Relaxed structures from a DFT study of the aqueous equilibrium [Fe(NH2OH)(H2O)5]³⁺ + NH2OH ⇌ [Fe(NH2OH)2(H2O)4]³⁺ + H2O; ligand, in any protonation state: hydroxylamine

They can include metastable forms and fragments. Learned potentials proposed many of the starting structures.

A dissolved species (1 Fe, 14 H, 2 N and 6 O atoms, charge +3, sextet), relaxed in B3LYP-D4 in a continuum of water:
23
pbc="F F F"
Fe 0.317 -0.176 -0.038
N -1.622 -0.752 2.087
O -1.218 -1 0.788
H -1.61 -1.627 2.636
H -2.585 -0.377 2.095
N -0.827 -0.493 -2.708
O 0.058 -0.98 -1.765
H -1.655 -1.108 -2.775
H -1.146 0.463 -2.459
O 0.627 0.866 1.811
O -0.812 1.488 -0.673
O 2.034 0.859 -0.678
O 1.623 -1.636 0.619
H -1.628 1.694 -0.184
H 2.286 1.672 -0.208
H 1.444 0.657 2.297
H 2.488 -1.707 0.178
H -0.991 -0.063 2.543
H 2.098 1.055 -1.629
H 1.28 -2.54 0.723
H -0.372 -0.461 -3.635
H 0.557 1.836 1.792
H -0.346 2.33 -0.818

A dissolved species (1 Fe, 16 H, 2 N and 7 O atoms, charge +3, sextet), relaxed in B3LYP-D4 in a continuum of water:
26
pbc="F F F"
Fe -0.189 -0.115 -0.291
N 0.235 -0.289 2.574
O 0.79 -0.541 1.334
H 0.914 -0.534 3.31
H -0.628 -0.845 2.707
N 2.162 1.518 -0.778
O 0.838 1.319 -1.136
H 2.238 1.987 0.139
H 2.649 0.599 -0.733
O -1.756 0.66 -1.57
O 1.904 -1.164 -0.865
O -1.878 -0.987 0.847
O -0.938 1.578 0.947
O -0.606 -1.747 -1.57
H -0.024 0.71 2.659
H 2.622 2.114 -1.483
H -1.64 0.469 -2.517
H -1.88 1.622 -1.512
H 1.988 -1.529 -1.761
H 2.177 -1.872 -0.26
H -2.74 -0.561 0.702
H -2.025 -1.933 0.68
H -1.9 1.678 1.053
H -0.625 2.419 0.572
H -0.142 -2.578 -1.374
H -1.546 -1.978 -1.674

A dissolved species (1 Fe, 14 H, 2 N and 6 O atoms, charge +3, sextet), relaxed in B3LYP-D4 in a continuum of water:
23
pbc="F F F"
Fe 0.274 0.358 -0.242
N -1.522 -0.563 1.9
O -1.332 -0.39 0.543
H -2.505 -0.364 2.144
H -0.905 0.077 2.437
N -1.081 -1.544 -1.938
O -0.229 -0.456 -1.91
H -0.548 -2.424 -2.047
H -1.632 -1.598 -1.057
O 0.735 1.159 1.68
O -0.578 2.23 -0.609
O 2.023 1.161 -1.036
O 1.426 -1.272 0.449
H -0.233 2.72 -1.375
H 2.556 0.604 -1.63
H 1.565 0.88 2.103
H 0.977 -2.135 0.457
H -1.308 -1.535 2.179
H 2.645 1.591 -0.424
H 2.279 -1.413 0.004
H -1.732 -1.459 -2.735
H 0.673 2.124 1.792
H -1.548 2.249 -0.684

A dissolved species (1 Fe, 14 H, 2 N and 6 O atoms, charge +3, sextet), relaxed in B3LYP-D4 in a continuum of water:
23
pbc="F F F"
Fe 0.356 -0.042 -0.366
N 1.646 1.518 1.659
O 1.774 1.036 0.37
H 1.743 0.757 2.354
H 0.722 1.967 1.799
N -2.286 0.95 0.451
O -0.936 1.219 0.327
H -2.535 0.796 1.442
H -2.837 1.751 0.101
O 0.252 -1.169 1.413
O -1.275 -1.242 -1.033
O 0.443 0.79 -2.262
O 1.686 -1.479 -1.1
H -1.351 -2.146 -0.682
H -0.607 -1.216 1.867
H -0.303 1.349 -2.543
H 1.336 -2.357 -1.327
H 0.654 0.205 -3.009
H 2.382 2.22 1.838
H 0.595 -2.079 1.377
H 2.504 -1.628 -0.595
H -2.543 0.103 -0.091
H -1.422 -1.301 -1.993

A dissolved species (1 Fe, 14 H, 2 N and 6 O atoms, charge +3, sextet), relaxed in B3LYP-D4 in a continuum of water:
23
pbc="F F F"
Fe -0.211 -0.28 -0.362
N 0.245 0.798 2.318
O 0.728 -0.039 1.332
H -0.792 0.793 2.323
H 0.584 0.481 3.241
N 2.658 -0.011 -0.597
O 1.495 -0.393 -1.241
H 2.472 0.14 0.417
H 3.024 0.865 -1.003
O -0.355 1.786 -0.706
O -0.548 -2.305 -0.009
O -1.217 -0.644 -2.153
O -2.009 0.063 0.739
H 0.567 1.77 2.169
H 3.376 -0.745 -0.705
H 0.256 2.142 -1.374
H -1.229 2.167 -0.903
H -0.38 -2.916 -0.747
H -0.096 -2.679 0.767
H -2.086 -1.081 -2.116
H -1.31 0.104 -2.767
H -2.65 0.714 0.405
H -2.52 -0.732 0.971

A dissolved species (1 Fe, 14 H, 2 N and 6 O atoms, charge +3, sextet), relaxed in B3LYP-D4 in a continuum of water:
23
pbc="F F F"
Fe 0.496 -0.025 -0.147
N -1.792 -0.237 1.627
O -0.967 -0.937 0.768
H -1.281 0.049 2.48
H -2.586 -0.834 1.905
N -1.244 -1.488 -1.926
O -0.033 -0.829 -1.813
H -1.099 -2.424 -2.337
H -1.684 -1.593 -0.988
O 0.98 1.002 1.64
O -0.791 1.632 -0.406
O 2.066 0.918 -1.146
O 1.848 -1.496 0.442
H -0.458 2.516 -0.174
H 1.892 1.265 -2.038
H 1.753 0.679 2.133
H 2.794 -1.29 0.343
H -2.162 0.618 1.173
H 2.555 1.61 -0.668
H 1.736 -1.859 1.337
H -1.886 -0.96 -2.539
H 1.046 1.973 1.627
H -1.183 1.711 -1.293

A dissolved species (1 Fe, 14 H, 2 N and 6 O atoms, charge +3, sextet), relaxed in B3LYP-D4 in a continuum of water:
23
pbc="F F F"
Fe 0.272 -0.389 0.118
N -0.398 2.344 -0.608
O -0.326 1.442 0.436
H 0.546 2.588 -0.955
H -0.941 1.955 -1.401
N -2.266 -0.232 1.487
O -1.205 -1.056 1.157
H -2.027 0.761 1.283
H -2.486 -0.326 2.491
O 1.801 0.297 -1.17
O 1.642 -0.25 1.685
O -0.838 -0.387 -1.674
O 0.907 -2.353 -0.198
H -0.859 3.209 -0.285
H -3.106 -0.49 0.944
H 1.889 -0.1 -2.054
H 2.697 0.341 -0.796
H 2.39 -0.873 1.675
H 2.017 0.63 1.861
H -0.402 -0.705 -2.484
H -1.701 -0.835 -1.632
H 0.529 -3.049 0.366
H 1.864 -2.522 -0.245

A dissolved species (1 Fe, 14 H, 2 N and 6 O atoms, charge +3, sextet), relaxed in B3LYP-D4 in a continuum of water:
23
pbc="F F F"
Fe 0.287 0.332 -0.248
N -1.516 -0.589 1.88
O -1.338 -0.391 0.526
H -2.503 -0.42 2.132
H -0.913 0.058 2.424
N -1.144 -1.527 -1.943
O -0.202 -0.515 -1.904
H -0.686 -2.443 -2.086
H -1.68 -1.557 -1.051
O 0.719 1.149 1.68
O -0.528 2.215 -0.645
O 2.032 1.122 -1.065
O 1.418 -1.288 0.49
H -0.26 2.633 -1.483
H 2.719 0.502 -1.367
H 1.544 0.879 2.117
H 1.104 -2.17 0.226
H -1.275 -1.56 2.143
H 2.49 1.825 -0.573
H 2.373 -1.273 0.307
H -1.8 -1.367 -2.724
H 0.656 2.116 1.771
H -1.498 2.27 -0.609

A dissolved species (1 Fe, 14 H, 2 N and 6 O atoms, charge +3, sextet), relaxed in B3LYP-D4 in a continuum of water:
23
pbc="F F F"
Fe 0.261 0.369 -0.234
N -1.52 -0.547 1.918
O -1.34 -0.377 0.56
H -2.497 -0.325 2.171
H -0.885 0.078 2.45
N -1.06 -1.556 -1.929
O -0.257 -0.431 -1.906
H -0.487 -2.415 -1.981
H -1.646 -1.604 -1.071
O 0.748 1.162 1.683
O -0.596 2.238 -0.594
O 2.02 1.172 -1.014
O 1.405 -1.276 0.431
H -0.2 2.768 -1.308
H 2.418 0.727 -1.782
H 1.58 0.882 2.1
H 0.942 -2.131 0.449
H -1.327 -1.524 2.193
H 2.747 1.369 -0.398
H 2.243 -1.429 -0.038
H -1.677 -1.527 -2.756
H 0.685 2.126 1.796
H -1.557 2.251 -0.74

A dissolved species (1 Fe, 14 H, 2 N and 6 O atoms, charge +3, sextet), relaxed in B3LYP-D4 in a continuum of water:
23
pbc="F F F"
Fe -0.347 -0.084 -0.388
N 0.723 -0.32 2.335
O 0.873 -0.693 1.012
H 1.648 -0.273 2.791
H 0.145 -1.008 2.846
N 2.38 0.782 -0.807
O 1.09 0.816 -1.305
H 2.41 0.234 0.077
H 3.018 0.348 -1.494
O -1.752 0.683 -1.731
O -1.95 -1.068 0.574
O -0.837 1.544 0.856
O -0.17 -1.765 -1.584
H 0.265 0.609 2.405
H 2.714 1.742 -0.616
H -1.714 0.353 -2.646
H -1.845 1.649 -1.787
H -2.792 -1.112 0.09
H -1.784 -1.962 0.92
H -1.771 1.661 1.102
H -0.505 2.417 0.585
H 0.694 -1.935 -1.998
H -0.493 -2.616 -1.24

A dissolved species (1 Fe, 16 H, 2 N and 7 O atoms, charge +3, sextet), relaxed in B3LYP-D4 in a continuum of water:
26
pbc="F F F"
Fe -0.191 -0.108 -0.291
N 0.225 -0.309 2.572
O 0.785 -0.549 1.332
H 0.855 -0.664 3.307
H -0.695 -0.779 2.652
N 2.165 1.517 -0.783
O 0.841 1.318 -1.141
H 2.24 1.991 0.132
H 2.649 0.597 -0.732
O -1.759 0.667 -1.57
O 1.914 -1.164 -0.866
O -1.885 -0.975 0.851
O -0.927 1.585 0.943
O -0.603 -1.742 -1.565
H 0.069 0.704 2.714
H 2.627 2.108 -1.491
H -1.652 0.472 -2.516
H -1.877 1.63 -1.514
H 1.999 -1.532 -1.76
H 2.188 -1.869 -0.258
H -2.743 -0.538 0.72
H -2.044 -1.919 0.679
H -1.887 1.684 1.061
H -0.618 2.424 0.562
H -0.134 -2.571 -1.367
H -1.541 -1.979 -1.67

A dissolved species with 12 outer waters (1 Fe, 38 H, 2 N and 18 O atoms, charge +3, sextet), relaxed in B3LYP-D4 in a continuum of water:
59
pbc="F F F"
Fe 0.587 0.359 0.116
N -1.565 -0.739 1.834
O -0.969 -0.705 0.585
H -2.493 -0.253 1.778
H -0.98 -0.222 2.511
N -0.65 -1.28 -1.966
O 0.481 -0.535 -1.643
H -0.353 -2.196 -2.363
H -1.197 -1.456 -1.099
O 0.51 1.178 2.024
O -0.5 1.973 -0.65
O 2.33 1.367 -0.369
O 1.909 -1.116 0.885
H -1.079 1.675 -1.413
H 3.113 0.81 -0.596
H 1.199 0.837 2.659
H 1.546 -2.04 0.754
H -1.651 -1.748 2.117
H 2.237 2.11 -1.024
H 2.785 -1.095 0.421
H -1.242 -0.725 -2.612
H 0.335 2.13 2.234
H -1.112 2.447 -0.019
O -1.339 -3.486 2.116
H -0.592 -3.581 1.479
H -2.059 -4.021 1.746
O 0.908 -3.557 0.475
H 1.502 -4.257 0.786
H 0.85 -3.679 -0.507
O 1.575 3.428 -1.881
H 0.69 3.126 -1.585
H 1.571 3.316 -2.844
O -2.053 1.064 -2.616
H -2.933 0.87 -2.191
H -2.237 1.657 -3.359
O 4.065 -0.669 -0.687
H 5.019 -0.807 -0.589
H 3.784 -1.109 -1.527
O 2.677 -1.701 -2.772
H 1.91 -1.159 -2.46
H 2.853 -1.412 -3.68
O -2.163 3.193 1.053
H -2.594 3.99 0.708
H -1.525 3.5 1.74
O -3.714 0.958 1.319
H -4.457 1.082 1.928
H -3.22 1.815 1.313
O -4.341 0.48 -1.32
H -4.571 -0.457 -1.405
H -4.162 0.617 -0.358
O 0.811 -3.678 -2.264
H 0.768 -4.508 -2.762
H 1.609 -3.198 -2.583
O -0.076 3.723 2.723
H -0.169 3.843 3.682
H 0.523 4.429 2.431
O 2.301 -0.149 3.476
H 3.177 0.249 3.596
H 2.372 -0.688 2.659
